Relaxed structures: P-3m1 CaMg2Bi2(10-11) on P3121 GeO2(10-10)

2 cells of CaMg2Bi2(10-11) on 3 of GeO2(10-10), with [1-210] along [1-210]; the film is strained by +4.1% and −2.4% in the plane and −0.4% along its normal. The learned potential PET-MAD placed the film on the substrate, for up to three pairs of terminations. DFT then relaxed up to 6 Å on each side of the interface, with the rest of the substrate held and the rest of the film rigid, and the same atoms of each slab alone.

The interface (28 Bi, 14 Ca, 45 Ge, 28 Mg and 90 O atoms), relaxed in r2SCAN+rVV10:
205
Lattice="4.9275 0 0 0 16.9522 0 0 0 57.6" pbc="T T F"
O 3.441 0.476 6.722
O 3.991 3.279 6.688
O 3.441 6.126 6.722
O 3.991 8.929 6.688
O 3.441 11.777 6.722
O 3.991 14.58 6.688
Ge 4.143 1.817 7.624
Ge 3.369 4.616 7.61
Ge 4.143 7.468 7.624
Ge 3.369 10.267 7.61
Ge 4.143 13.119 7.624
Ge 3.369 15.918 7.61
O 0.864 1.375 7.973
O 0.864 7.026 7.973
O 0.864 12.677 7.973
O 1.721 4.321 8.102
O 1.721 9.972 8.102
O 1.721 15.623 8.102
Ge 0.915 5.577 8.988
Ge 0.915 11.227 8.988
Ge 0.915 16.878 8.988
O 4.221 4.967 9.144
O 4.221 10.618 9.144
O 4.221 16.269 9.144
O 3.461 2.227 9.163
O 3.461 7.878 9.163
O 3.461 13.529 9.163
O 1.617 0.401 10.494
O 1.617 6.052 10.494
O 1.617 11.703 10.494
Ge 2.655 1.804 10.645
Ge 2.655 7.455 10.645
Ge 2.655 13.106 10.645
O 1.708 3.222 10.992
O 1.708 8.873 10.992
O 1.708 14.523 10.992
O 3.76 1.395 11.947
O 3.76 7.046 11.947
O 3.76 12.697 11.947
O 4.369 4.255 12.299
O 4.369 9.906 12.299
O 4.369 15.557 12.299
Ge 1.1 3.767 12.533
Ge 1.1 9.418 12.533
Ge 1.1 15.069 12.533
Ge 3.564 0 12.99
Ge 3.564 5.651 12.99
Ge 3.564 11.302 12.99
O 1.905 5.162 13.224
O 1.905 10.813 13.224
O 1.905 16.464 13.224
O 1.296 2.372 13.576
O 1.296 8.023 13.576
O 1.296 13.673 13.576
O 4.19 0.488 14.544
O 4.19 6.139 14.544
O 4.19 11.79 14.544
Ge 0.264 1.884 14.895
Ge 0.264 7.534 14.895
Ge 0.264 13.185 14.895
O 4.19 3.279 15.247
O 4.19 8.93 15.247
O 4.19 14.58 15.247
O 1.296 1.395 16.215
O 1.296 7.046 16.215
O 1.296 12.697 16.215
O 1.905 4.255 16.567
O 1.905 9.906 16.567
O 1.905 15.557 16.567
Ge 3.564 3.767 16.801
Ge 3.564 9.418 16.801
Ge 3.564 15.069 16.801
Ge 1.1 0 17.257
Ge 1.1 5.651 17.257
Ge 1.1 11.302 17.257
O 4.369 5.162 17.492
O 4.369 10.813 17.492
O 4.369 16.464 17.492
O 3.76 2.372 17.843
O 3.76 8.023 17.843
O 3.76 13.673 17.843
O 1.726 0.488 18.811
O 1.726 6.139 18.811
O 1.726 11.79 18.811
Ge 2.727 1.884 19.163
Ge 2.727 7.534 19.163
Ge 2.727 13.185 19.163
O 1.726 3.279 19.515
O 1.726 8.93 19.515
O 1.726 14.58 19.515
O 3.76 1.395 20.482
O 3.76 7.046 20.482
O 3.76 12.697 20.482
O 4.369 4.255 20.834
O 4.369 9.906 20.834
O 4.369 15.557 20.834
Ge 1.1 3.767 21.068
Ge 1.1 9.418 21.068
Ge 1.1 15.069 21.068
Ge 3.557 5.647 21.508
Ge 3.578 11.309 21.52
Ge 3.575 16.95 21.524
O 1.895 5.186 21.709
O 1.933 10.787 21.775
O 1.918 16.457 21.752
O 1.308 13.632 22.027
O 1.245 2.387 22.12
O 1.265 8.047 22.164
O 4.274 0.395 23.069
O 4.13 6.183 23.074
O 4.267 11.748 23.062
Ge 0.415 13.092 23.415
Ge 0.288 1.821 23.467
Ge 0.204 7.551 23.456
O 4.018 3.033 23.863
O 4.204 9.016 23.851
O 4.339 14.439 23.894
O 1.641 12.607 24.535
O 1.695 4.313 24.624
O 1.382 1.45 24.754
O 1.101 7.061 24.895
O 2.087 15.666 24.992
Ge 3.207 3.682 25.238
Ge 3.805 9.826 25.341
Ge 3.71 15.138 25.336
O 2.041 9.965 25.481
Ge 1.446 0.107 25.95
O 4.155 5.085 25.881
Ge 1.038 5.412 25.893
O 4.503 11.362 25.874
O 4.596 16.545 26.047
Ge 1.437 11.736 26.068
Mg 1.292 8.344 26.352
O 4.308 8.771 26.656
O 3.032 2.967 26.836
O 3.802 14.266 26.863
Ca 3.85 12.375 27.916
Mg 2.217 1.639 27.976
Mg 4.245 15.897 27.993
Ca 3.875 4.619 28.148
Mg 4.024 8.684 28.591
Bi 1.576 7.121 28.869
Bi 1.556 14.202 29.314
Bi 4.628 1.506 29.584
Bi 1.593 10.315 29.734
Mg 4.208 14.785 31.178
Mg 1.809 6.089 31.554
Bi 4.27 4.621 32.062
Bi 1.977 13.059 32.141
Ca 1.837 2.389 32.226
Ca 4.353 10.818 32.393
Bi 4.289 0.22 32.795
Bi 1.825 8.697 32.795
Mg 4.288 7.233 33.51
Mg 1.825 15.709 33.51
Mg 4.291 4.227 34.995
Mg 1.827 12.703 34.995
Bi 1.825 2.764 35.709
Bi 4.289 11.24 35.709
Ca 4.289 0.547 36.051
Ca 1.825 9.024 36.051
Bi 4.289 6.806 36.395
Bi 1.825 15.282 36.395
Mg 1.825 5.342 37.11
Mg 4.288 13.818 37.11
Mg 1.827 2.336 38.595
Mg 4.291 10.812 38.595
Bi 4.289 0.873 39.309
Bi 1.825 9.349 39.309
Ca 4.289 7.133 39.651
Ca 1.825 15.609 39.651
Bi 1.825 4.914 39.995
Bi 4.289 13.391 39.995
Mg 4.288 3.451 40.71
Mg 1.825 11.927 40.71
Mg 4.291 0.445 42.195
Mg 1.827 8.921 42.195
Bi 4.289 7.458 42.91
Bi 1.825 15.934 42.91
Ca 1.825 5.241 43.251
Ca 4.289 13.717 43.251
Bi 4.289 3.023 43.595
Bi 1.825 11.499 43.595
Mg 1.825 1.56 44.31
Mg 4.288 10.036 44.31
Mg 4.291 7.03 45.795
Mg 1.827 15.506 45.795
Bi 1.825 5.567 46.51
Bi 4.289 14.043 46.51
Ca 4.291 3.384 46.915
Ca 1.827 11.86 46.915
Bi 1.826 1.131 47.181
Bi 4.289 9.607 47.181
Mg 1.828 8.134 47.973
Mg 4.292 16.61 47.973
Mg 1.834 5.131 49.401
Mg 4.298 13.607 49.401
Bi 4.295 3.695 50.217
Bi 1.831 12.171 50.217
Ca 1.834 1.548 50.34
Ca 4.298 10.024 50.34
Bi 1.834 7.806 50.906
Bi 4.297 16.282 50.906
Mg 4.296 6.35 51.131
Mg 1.833 14.826 51.131

The slab of P3121 GeO2(10-10) alone (45 Ge and 90 O atoms), relaxed in r2SCAN+rVV10:
135
Lattice="4.9275 0 0 0 16.9522 0 0 0 33.6" pbc="T T F"
O 3.991 3.279 6.649
O 3.991 8.929 6.649
O 3.991 14.58 6.649
O 3.441 0.476 6.684
O 3.441 6.126 6.684
O 3.441 11.777 6.684
Ge 4.143 1.817 7.586
Ge 3.369 4.616 7.572
Ge 4.143 7.468 7.586
Ge 3.369 10.267 7.572
Ge 4.143 13.119 7.586
Ge 3.369 15.918 7.572
O 0.864 1.375 7.935
O 0.864 7.026 7.935
O 0.864 12.677 7.935
O 1.721 4.321 8.063
O 1.721 9.972 8.063
O 1.721 15.623 8.063
Ge 0.915 5.577 8.95
Ge 0.915 11.227 8.95
Ge 0.915 16.878 8.95
O 3.461 2.227 9.125
O 4.221 4.967 9.105
O 3.461 7.878 9.125
O 4.221 10.618 9.105
O 3.461 13.529 9.125
O 4.221 16.269 9.105
O 1.617 0.401 10.455
O 1.617 6.052 10.455
O 1.617 11.703 10.455
Ge 2.655 1.804 10.607
Ge 2.655 7.455 10.607
Ge 2.655 13.106 10.607
O 1.708 3.222 10.954
O 1.708 8.873 10.954
O 1.708 14.523 10.954
O 3.76 1.395 11.909
O 3.76 7.046 11.909
O 3.76 12.697 11.909
O 4.369 4.255 12.261
O 4.369 9.906 12.261
O 4.369 15.557 12.261
Ge 1.1 3.767 12.495
Ge 1.1 9.418 12.495
Ge 1.1 15.069 12.495
Ge 3.564 0 12.951
Ge 3.564 5.651 12.951
Ge 3.564 11.302 12.951
O 1.905 5.162 13.186
O 1.905 10.813 13.186
O 1.905 16.464 13.186
O 1.296 2.372 13.537
O 1.296 8.023 13.537
O 1.296 13.673 13.537
O 4.19 0.488 14.505
O 4.19 6.139 14.505
O 4.19 11.79 14.505
Ge 0.264 1.884 14.857
Ge 0.264 7.534 14.857
Ge 0.264 13.185 14.857
O 4.19 3.279 15.209
O 4.19 8.93 15.209
O 4.19 14.58 15.209
O 1.296 1.395 16.176
O 1.296 7.046 16.176
O 1.296 12.697 16.176
O 1.905 4.255 16.528
O 1.905 9.906 16.528
O 1.905 15.557 16.528
Ge 3.564 3.767 16.762
Ge 3.564 9.418 16.762
Ge 3.564 15.069 16.762
Ge 1.1 0 17.219
Ge 1.1 5.651 17.219
Ge 1.1 11.302 17.219
O 4.369 5.162 17.453
O 4.369 10.813 17.453
O 4.369 16.464 17.453
O 3.76 2.372 17.805
O 3.76 8.023 17.805
O 3.76 13.673 17.805
O 1.726 0.488 18.772
O 1.726 6.139 18.772
O 1.726 11.79 18.772
Ge 2.727 1.884 19.124
Ge 2.727 7.534 19.124
Ge 2.727 13.185 19.124
O 1.726 3.279 19.476
O 1.726 8.93 19.476
O 1.726 14.58 19.476
O 3.76 1.395 20.444
O 3.76 7.046 20.444
O 3.76 12.697 20.444
O 4.369 4.255 20.795
O 4.369 9.906 20.795
O 4.369 15.557 20.795
Ge 1.1 3.767 21.029
Ge 1.1 9.418 21.029
Ge 1.1 15.069 21.029
Ge 3.575 5.647 21.475
Ge 3.572 11.307 21.525
Ge 3.548 16.938 21.458
O 1.929 5.135 21.748
O 1.898 10.835 21.682
O 1.893 16.478 21.688
O 1.187 2.305 21.914
O 1.266 8.034 22.114
O 1.294 13.741 22.155
O 4.229 0.358 23.021
O 4.019 12.063 23.038
O 4.325 6.036 23.053
Ge 0.282 1.762 23.28
Ge 0.182 7.936 23.519
Ge 0.249 13.28 23.473
O 4.049 3.007 23.743
O 4.03 9.162 23.7
O 1.726 1.279 24.124
O 4.498 14.791 24.127
O 1.482 4.073 24.471
Ge 0.252 5.327 24.574
O 0.931 6.912 24.796
O 1.119 12.586 24.827
Ge 2.979 3.4 25.101
Ge 1.985 0.628 25.72
O 3.944 4.765 25.689
Ge 4.501 15.552 25.714
O 2.838 16.083 25.925
O 0.353 0.137 26.128
O 2.738 2.133 26.324
O 3.573 12.203 26.334
Ge 0.322 12.686 26.388
Ge 2.673 10.811 26.87
O 0.169 14.376 26.87
O 3.043 9.244 27.035
O 1.201 11.612 27.433

The strained slab of P-3m1 CaMg2Bi2(10-11) alone (28 Bi, 14 Ca and 28 Mg atoms), relaxed in r2SCAN+rVV10:
70
Lattice="4.9275 0 0 0 16.9522 0 0 0 36" pbc="T T F"
Mg 4.337 8.315 6.524
Mg 1.874 16.791 6.525
Bi 1.873 6.844 6.746
Bi 4.338 15.321 6.746
Ca 4.337 4.652 7.329
Ca 1.873 13.128 7.329
Bi 1.873 2.51 7.398
Bi 4.336 10.986 7.398
Mg 4.337 1.071 8.257
Mg 1.873 9.546 8.257
Mg 1.869 6.524 9.696
Mg 4.333 15 9.695
Bi 4.333 5.051 10.465
Bi 1.869 13.527 10.464
Ca 1.869 2.809 10.743
Ca 4.332 11.285 10.743
Bi 4.33 0.622 11.137
Bi 1.866 9.098 11.137
Mg 4.33 7.635 11.852
Mg 1.866 16.111 11.852
Mg 4.332 4.629 13.337
Mg 1.868 13.105 13.337
Bi 1.866 3.166 14.052
Bi 4.33 11.642 14.052
Ca 4.33 0.949 14.393
Ca 1.866 9.425 14.393
Bi 4.33 7.207 14.737
Bi 1.866 15.683 14.737
Mg 1.866 5.744 15.452
Mg 4.33 14.22 15.452
Mg 1.868 2.738 16.937
Mg 4.332 11.214 16.937
Bi 4.33 1.275 17.652
Bi 1.866 9.751 17.652
Ca 4.33 7.534 17.993
Ca 1.866 16.01 17.993
Bi 1.866 5.316 18.337
Bi 4.33 13.792 18.337
Mg 4.33 3.853 19.053
Mg 1.866 12.329 19.053
Mg 4.332 0.847 20.538
Mg 1.868 9.323 20.538
Bi 4.33 7.86 21.252
Bi 1.866 16.336 21.252
Ca 1.866 5.643 21.593
Ca 4.33 14.119 21.593
Bi 4.33 3.425 21.938
Bi 1.866 11.901 21.938
Mg 1.866 1.962 22.653
Mg 4.33 10.438 22.653
Mg 4.332 7.432 24.138
Mg 1.868 15.908 24.138
Bi 1.866 5.969 24.852
Bi 4.33 14.445 24.852
Ca 4.332 3.786 25.257
Ca 1.868 12.262 25.257
Bi 1.867 1.532 25.524
Bi 4.33 10.009 25.524
Mg 4.333 0.06 26.315
Mg 1.869 8.536 26.315
Mg 1.875 5.533 27.744
Mg 4.339 14.009 27.744
Bi 4.336 4.097 28.559
Bi 1.872 12.573 28.559
Ca 1.875 1.95 28.682
Ca 4.339 10.426 28.682
Bi 1.875 8.208 29.248
Bi 4.338 16.684 29.248
Mg 4.337 6.752 29.474
Mg 1.874 15.228 29.474

The interface (28 Bi, 14 Ca, 45 Ge, 28 Mg and 90 O atoms), relaxed in r2SCAN+rVV10:
205
Lattice="4.9275 0 0 0 16.9522 0 0 0 60.48" pbc="T T F"
O 1.282 1.756 7.734
O 1.282 7.407 7.734
O 1.282 13.057 7.734
O 1.879 4.441 8.138
O 1.879 10.092 8.138
O 1.879 15.743 8.138
Ge 1.12 0.377 8.615
Ge 1.12 6.028 8.615
Ge 1.12 11.679 8.615
Ge 3.36 4.082 8.875
Ge 3.36 9.733 8.875
Ge 3.36 15.383 8.875
O 4.401 5.41 8.988
O 4.401 11.061 8.988
O 4.401 16.711 8.988
O 3.791 2.586 9.568
O 3.791 8.236 9.568
O 3.791 13.887 9.568
O 1.827 0.457 10.291
O 1.827 6.108 10.291
O 1.827 11.758 10.291
Ge 2.71 1.862 10.785
Ge 2.71 7.513 10.785
Ge 2.71 13.163 10.785
O 1.727 3.269 11.15
O 1.727 8.92 11.15
O 1.727 14.571 11.15
O 3.753 1.383 12.095
O 3.753 7.033 12.095
O 3.753 12.684 12.095
O 4.374 4.265 12.452
O 4.374 9.915 12.452
O 4.374 15.566 12.452
Ge 1.099 3.767 12.701
Ge 1.099 9.418 12.701
Ge 1.099 15.068 12.701
Ge 3.564 0 13.151
Ge 3.564 5.651 13.151
Ge 3.564 11.302 13.151
O 1.905 5.162 13.385
O 1.905 10.813 13.385
O 1.905 16.464 13.385
O 1.296 2.372 13.737
O 1.296 8.023 13.737
O 1.296 13.673 13.737
O 4.19 0.488 14.704
O 4.19 6.139 14.704
O 4.19 11.79 14.704
Ge 0.264 1.884 15.056
Ge 0.264 7.534 15.056
Ge 0.264 13.185 15.056
O 4.19 3.279 15.408
O 4.19 8.93 15.408
O 4.19 14.58 15.408
O 1.296 1.395 16.375
O 1.296 7.046 16.375
O 1.296 12.697 16.375
O 1.905 4.255 16.727
O 1.905 9.906 16.727
O 1.905 15.557 16.727
Ge 3.564 3.767 16.961
Ge 3.564 9.418 16.961
Ge 3.564 15.069 16.961
Ge 1.1 0 17.418
Ge 1.1 5.651 17.418
Ge 1.1 11.302 17.418
O 4.369 5.162 17.652
O 4.369 10.813 17.652
O 4.369 16.464 17.652
O 3.76 2.372 18.004
O 3.76 8.023 18.004
O 3.76 13.673 18.004
O 1.726 0.488 18.972
O 1.726 6.139 18.972
O 1.726 11.79 18.972
Ge 2.727 1.884 19.323
Ge 2.727 7.534 19.323
Ge 2.727 13.185 19.323
O 1.726 3.279 19.675
O 1.726 8.93 19.675
O 1.726 14.58 19.675
O 3.76 1.395 20.643
O 3.76 7.046 20.643
O 3.76 12.697 20.643
O 4.369 4.255 20.995
O 4.369 9.906 20.995
O 4.369 15.557 20.995
Ge 1.1 3.767 21.229
Ge 1.1 9.418 21.229
Ge 1.1 15.069 21.229
Ge 3.564 0 21.685
Ge 3.564 5.651 21.685
Ge 3.564 11.302 21.685
O 1.905 5.162 21.92
O 1.905 10.813 21.92
O 1.905 16.464 21.92
O 1.296 2.372 22.271
O 1.296 8.023 22.271
O 1.296 13.673 22.271
O 4.296 0.429 23.201
O 4.22 6.083 23.237
O 4.199 11.822 23.229
Ge 0.239 7.519 23.542
Ge 0.357 1.807 23.618
Ge 0.234 13.237 23.617
O 4.155 8.887 23.866
O 4.217 3.091 24.096
O 4.136 14.546 24.145
O 1.554 1.441 24.86
O 1.246 7.142 24.906
O 2.006 10.014 24.885
O 2.046 4.365 25.044
O 1.165 12.721 25.013
Ge 3.459 9.219 25.432
Ge 3.548 3.67 25.586
O 1.992 15.545 25.631
Ge 3.741 15.22 25.74
Ge 1.134 11.188 25.818
Ge 1.241 5.697 25.853
O 4.449 16.84 25.898
Ge 1.251 0.155 26.008
O 4.574 5 26.221
O 4.529 10.382 26.29
O 3.401 7.861 26.471
O 3.678 2.77 27.082
O 4.137 14.4 27.194
O 1.723 11.286 27.448
O 1.75 5.838 27.496
O 1.7 0.423 27.668
Mg 0.146 4.144 28.045
Ge 2.797 7.323 28.159
Mg 0.385 10.017 28.29
Ge 3.209 12.302 28.338
Ca 1.033 15.046 28.459
Ge 2.769 1.77 28.554
O 1.437 8.439 28.585
O 1.472 3.002 28.859
O 2.01 13.226 29.289
Bi 4.035 5.487 30.433
Mg 1.666 3.789 30.645
Ca 1.679 8.35 30.8
Bi 4.165 10.567 30.912
Mg 1.671 12.447 31.092
Bi 4.27 14.589 31.356
Bi 4.195 2.512 31.889
Mg 4.324 6.388 33.209
Mg 1.874 14.759 33.165
Bi 4.357 16.423 33.899
Bi 1.857 7.83 33.973
Ca 1.855 1.609 34.224
Ca 4.325 10.148 34.183
Bi 4.329 3.784 34.632
Bi 1.865 12.26 34.632
Mg 1.865 5.247 35.347
Mg 4.328 13.724 35.347
Mg 1.867 8.254 36.832
Mg 4.331 16.73 36.832
Bi 1.865 1.24 37.546
Bi 4.329 9.716 37.546
Ca 4.329 3.457 37.888
Ca 1.865 11.933 37.888
Bi 1.865 5.675 38.232
Bi 4.329 14.151 38.232
Mg 4.328 7.138 38.947
Mg 1.865 15.615 38.947
Mg 1.867 1.668 40.432
Mg 4.331 10.145 40.432
Bi 4.329 3.131 41.147
Bi 1.865 11.607 41.147
Ca 1.865 5.348 41.488
Ca 4.329 13.824 41.488
Bi 4.329 7.566 41.832
Bi 1.865 16.042 41.832
Mg 4.328 0.553 42.547
Mg 1.865 9.03 42.547
Mg 4.331 3.559 44.032
Mg 1.867 12.036 44.032
Bi 1.865 5.022 44.747
Bi 4.329 13.498 44.747
Ca 4.329 7.239 45.088
Ca 1.865 15.715 45.088
Bi 4.329 0.981 45.432
Bi 1.865 9.457 45.432
Mg 1.865 2.444 46.148
Mg 4.328 10.921 46.148
Mg 1.867 5.45 47.632
Mg 4.331 13.927 47.632
Bi 4.329 6.913 48.347
Bi 1.865 15.389 48.347
Ca 4.331 0.62 48.752
Ca 1.867 9.096 48.752
Bi 1.865 2.874 49.018
Bi 4.329 11.35 49.018
Mg 4.332 4.346 49.81
Mg 1.868 12.822 49.81
Mg 4.338 7.349 51.239
Mg 1.874 15.826 51.239
Bi 4.335 0.309 52.054
Bi 1.871 8.785 52.054
Ca 1.874 2.456 52.177
Ca 4.338 10.932 52.177
Bi 4.337 4.674 52.743
Bi 1.874 13.151 52.743
Mg 1.873 6.131 52.968
Mg 4.336 14.607 52.968
